Relaxed surfaces of Sc2SiNi (Amm2)

Miller indices refer to the conventional cell with roughly a = 4.0 Å, b = 3.5 Å, c = 10.1 Å. A slab's termination, or an adsorbate's site, needn't be the most stable one. Unless it was free, the lattice is the bulk crystal's, which may come from another functional.

A (010) slab with Sc4 beyond the crystal's formula (Ni6Sc16Si6), relaxed in r2SCAN:
28
Lattice="3.9689 0 0 0 10.0095 0 0 0 27.197" pbc="T T F"
Sc 1.984 1.338 7.44
Sc 0 8.618 7.568
Si 0 0.775 9.104
Ni 1.984 9.277 9.057
Sc 1.984 6.473 9.238
Sc 0 3.534 9.366
Sc 1.984 1.448 10.921
Ni 1.984 4.329 10.931
Si 0 5.758 10.895
Sc 0 8.606 10.953
Si 0 0.753 12.688
Sc 0 3.614 12.743
Sc 1.984 6.447 12.725
Ni 1.984 9.36 12.686
Sc 1.984 1.442 14.472
Ni 1.984 4.356 14.511
Si 0 5.758 14.509
Sc 0 8.619 14.454
Sc 0 3.601 16.244
Si 0 0.753 16.302
Sc 1.984 6.453 16.276
Ni 1.984 9.334 16.266
Sc 0 8.539 17.831
Sc 1.984 1.468 17.959
Ni 1.984 4.272 18.14
Si 0 5.78 18.093
Sc 0 3.613 19.629
Sc 1.984 6.342 19.757

A (010) slab with Ni2Sc6 beyond the crystal's formula (Ni7Sc16Si5), relaxed in r2SCAN:
28
Lattice="3.9689 0 0 0 10.0095 0 0 0 25.4403" pbc="T T F"
Sc 0 5.022 6.666
Sc 1.984 1.674 7.44
Sc 0 8.589 7.595
Ni 1.984 4.169 7.881
Si 0 0.776 9.046
Sc 1.984 6.455 9.116
Ni 1.984 9.371 9.059
Sc 0 3.571 9.419
Sc 1.984 1.462 10.913
Ni 1.984 4.465 10.948
Si 0 5.867 10.944
Sc 0 8.668 10.927
Si 0 0.817 12.72
Sc 0 3.69 12.72
Sc 1.984 6.562 12.72
Ni 1.984 9.47 12.72
Sc 1.984 1.462 14.528
Ni 1.984 4.465 14.493
Si 0 5.867 14.496
Sc 0 8.668 14.513
Sc 0 3.571 16.021
Sc 1.984 6.455 16.324
Si 0 0.776 16.395
Ni 1.984 9.371 16.381
Ni 1.984 4.169 17.559
Sc 0 8.589 17.845
Sc 1.984 1.674 18
Sc 0 5.022 18.774

A (010) slab with Sc6 beyond the crystal's formula (Ni12Sc30Si12), relaxed in r2SCAN:
54
Lattice="7.9378 0 0 0 10.0095 0 0 0 27.197" pbc="T T F"
Sc 1.984 1.338 7.52
Sc 0.012 8.543 7.64
Sc 3.957 8.543 7.64
Si 4.071 0.78 8.986
Si 7.836 0.78 8.986
Ni 1.984 9.256 9.032
Ni 5.953 9.254 9.089
Sc 1.984 6.423 9.237
Sc 5.953 6.489 9.269
Sc 0.025 3.556 9.375
Sc 3.944 3.556 9.375
Sc 1.984 1.399 10.858
Sc 5.953 1.412 10.929
Ni 1.984 4.334 10.948
Ni 5.953 4.312 10.922
Si 3.972 5.778 10.904
Si 7.934 5.778 10.904
Sc 0.007 8.635 10.925
Sc 3.962 8.635 10.925
Si 0.01 0.752 12.697
Si 3.959 0.752 12.697
Sc -0.001 3.612 12.733
Sc 3.969 3.612 12.733
Sc 1.984 6.481 12.726
Sc 5.953 6.475 12.737
Ni 1.984 9.373 12.728
Ni 5.953 9.369 12.736
Sc 1.984 1.477 14.471
Sc 5.953 1.47 14.46
Ni 1.984 4.368 14.469
Ni 5.953 4.364 14.461
Si 0.01 5.756 14.5
Si 3.959 5.756 14.5
Sc -0.001 8.617 14.464
Sc 3.969 8.617 14.464
Ni 1.984 9.339 16.249
Si 3.972 0.773 16.293
Si 7.934 0.773 16.293
Sc 0.007 3.63 16.272
Sc 3.962 3.63 16.272
Sc 1.984 6.403 16.339
Sc 5.953 6.417 16.268
Ni 5.953 9.317 16.275
Sc 0.025 8.56 17.822
Sc 3.944 8.56 17.822
Sc 5.953 1.484 17.928
Sc 1.984 1.418 17.96
Ni 5.953 4.249 18.108
Ni 1.984 4.251 18.165
Si 4.071 5.785 18.211
Si 7.836 5.785 18.211
Sc 0.012 3.538 19.557
Sc 3.957 3.538 19.557
Sc 1.984 6.343 19.677

A (010) slab with Ni8Sc12 beyond the crystal's formula (Ni16Sc28Si8), relaxed in r2SCAN:
52
Lattice="7.9378 0 0 0 10.0095 0 0 0 27.197" pbc="T T F"
Sc 0.076 0.341 8.275
Sc 4.057 0.341 8.275
Ni 2.067 1.945 8.701
Ni 6.035 1.955 8.7
Sc 0.085 3.621 9.183
Sc 4.047 3.621 9.183
Sc 2.066 7.014 9.185
Sc 6.035 7.015 9.186
Ni 2.066 9.53 9.6
Ni 6.035 9.524 9.611
Si 0.082 5.907 10.631
Si 4.05 5.907 10.632
Ni 2.066 4.53 10.705
Ni 6.035 4.531 10.697
Sc 2.066 1.671 11.113
Sc 6.035 1.67 11.109
Sc 0.086 8.799 11.15
Sc 4.046 8.799 11.151
Sc 2.066 6.568 12.518
Sc 6.035 6.571 12.517
Sc 0.078 3.826 12.628
Sc 4.054 3.826 12.628
Ni 2.066 9.608 12.818
Ni 6.035 9.606 12.809
Si 0.081 0.987 12.891
Si 4.052 0.987 12.891
Si 0.081 5.992 14.306
Si 4.052 5.991 14.306
Ni 2.066 4.603 14.379
Ni 6.035 4.602 14.388
Sc 0.078 8.831 14.569
Sc 4.054 8.831 14.569
Sc 2.066 1.564 14.679
Sc 6.035 1.566 14.68
Sc 0.086 3.795 16.047
Sc 4.046 3.795 16.046
Sc 2.066 6.676 16.084
Sc 6.035 6.675 16.088
Ni 2.066 9.535 16.492
Ni 6.035 9.536 16.5
Si 0.082 0.902 16.566
Si 4.05 0.902 16.565
Ni 2.066 4.525 17.597
Ni 6.035 4.52 17.586
Sc 2.066 2.009 18.012
Sc 6.035 2.01 18.011
Sc 0.085 8.625 18.014
Sc 4.047 8.626 18.014
Ni 2.067 6.95 18.496
Ni 6.035 6.959 18.497
Sc 0.076 5.346 18.922
Sc 4.057 5.346 18.922

A (010) slab with Ni6Sc12 beyond the crystal's formula (Ni14Sc28Si8), relaxed in r2SCAN:
50
Lattice="7.9378 0 0 0 10.0095 0 0 0 27.197" pbc="T T F"
Sc 0.108 0.137 8.389
Sc 4.022 0.137 8.388
Ni 2.065 1.811 8.683
Sc 6.034 6.829 9.182
Sc 2.065 6.858 9.198
Sc 0.162 3.557 9.267
Sc 3.968 3.557 9.267
Ni 6.034 9.312 9.682
Ni 2.065 9.351 9.665
Ni 6.034 4.414 10.703
Si 0.081 5.816 10.695
Si 4.049 5.816 10.695
Ni 2.065 4.435 10.801
Sc 6.034 1.511 10.975
Sc 2.065 1.567 11.091
Sc 0.096 8.66 11.199
Sc 4.034 8.66 11.199
Sc 6.034 6.522 12.548
Sc 0.03 3.719 12.633
Sc 4.101 3.719 12.633
Sc 2.065 6.486 12.574
Ni 6.034 9.536 12.749
Ni 2.065 9.518 12.828
Si 0.058 0.905 12.857
Si 4.072 0.905 12.858
Si 0.058 5.909 14.34
Si 4.072 5.909 14.339
Ni 2.065 4.513 14.369
Ni 6.034 4.532 14.448
Sc 2.065 1.482 14.623
Sc 6.034 1.517 14.649
Sc 0.03 8.724 14.564
Sc 4.101 8.724 14.564
Sc 0.096 3.656 15.998
Sc 4.034 3.656 15.998
Sc 2.065 6.572 16.106
Sc 6.034 6.516 16.222
Ni 2.065 9.44 16.396
Si 0.081 0.811 16.502
Si 4.049 0.811 16.502
Ni 6.034 9.419 16.494
Ni 2.065 4.347 17.532
Ni 6.034 4.307 17.515
Sc 0.162 8.561 17.93
Sc 3.968 8.562 17.93
Sc 6.034 1.825 18.015
Sc 2.065 1.854 17.999
Ni 2.065 6.816 18.514
Sc 0.108 5.142 18.808
Sc 4.022 5.142 18.809

A (010) slab with Ni2Sc8 beyond the crystal's formula (Ni12Sc28Si10), relaxed in r2SCAN:
50
Lattice="7.9378 0 0 0 10.0095 0 0 0 25.4403" pbc="T T F"
Sc 1.984 1.374 7.436
Sc 5.953 1.641 7.507
Sc 3.996 8.605 7.56
Sc 7.911 8.605 7.56
Ni 5.953 4.082 7.968
Ni 1.984 9.253 8.98
Ni 5.953 9.311 9.027
Si 0.009 0.758 9.095
Si 3.96 0.758 9.095
Sc 5.953 6.39 9.154
Sc 1.984 6.478 9.241
Sc 0.084 3.551 9.346
Sc 3.885 3.551 9.346
Ni 5.953 4.345 10.825
Sc 1.984 1.412 10.95
Sc 5.953 1.43 10.919
Si 3.973 5.786 10.916
Si 7.934 5.786 10.916
Sc 3.997 8.612 10.941
Sc 7.91 8.612 10.941
Ni 1.984 4.375 11.034
Si 3.981 0.743 12.72
Si 7.926 0.743 12.72
Sc 4.017 3.63 12.72
Sc 7.89 3.63 12.72
Sc 5.953 6.438 12.72
Sc 1.984 6.492 12.72
Ni 1.984 9.375 12.72
Ni 5.953 9.373 12.72
Ni 1.984 4.375 14.407
Sc 1.984 1.412 14.491
Sc 5.953 1.43 14.522
Si 3.973 5.786 14.524
Si 7.934 5.786 14.524
Sc 3.997 8.612 14.499
Sc 7.91 8.612 14.499
Ni 5.953 4.345 14.616
Sc 0.084 3.551 16.094
Sc 3.885 3.551 16.094
Sc 1.984 6.478 16.199
Si 0.009 0.758 16.345
Si 3.96 0.758 16.345
Sc 5.953 6.39 16.286
Ni 5.953 9.311 16.413
Ni 1.984 9.253 16.461
Ni 5.953 4.082 17.472
Sc 5.953 1.641 17.933
Sc 3.996 8.605 17.88
Sc 7.911 8.605 17.88
Sc 1.984 1.374 18.004
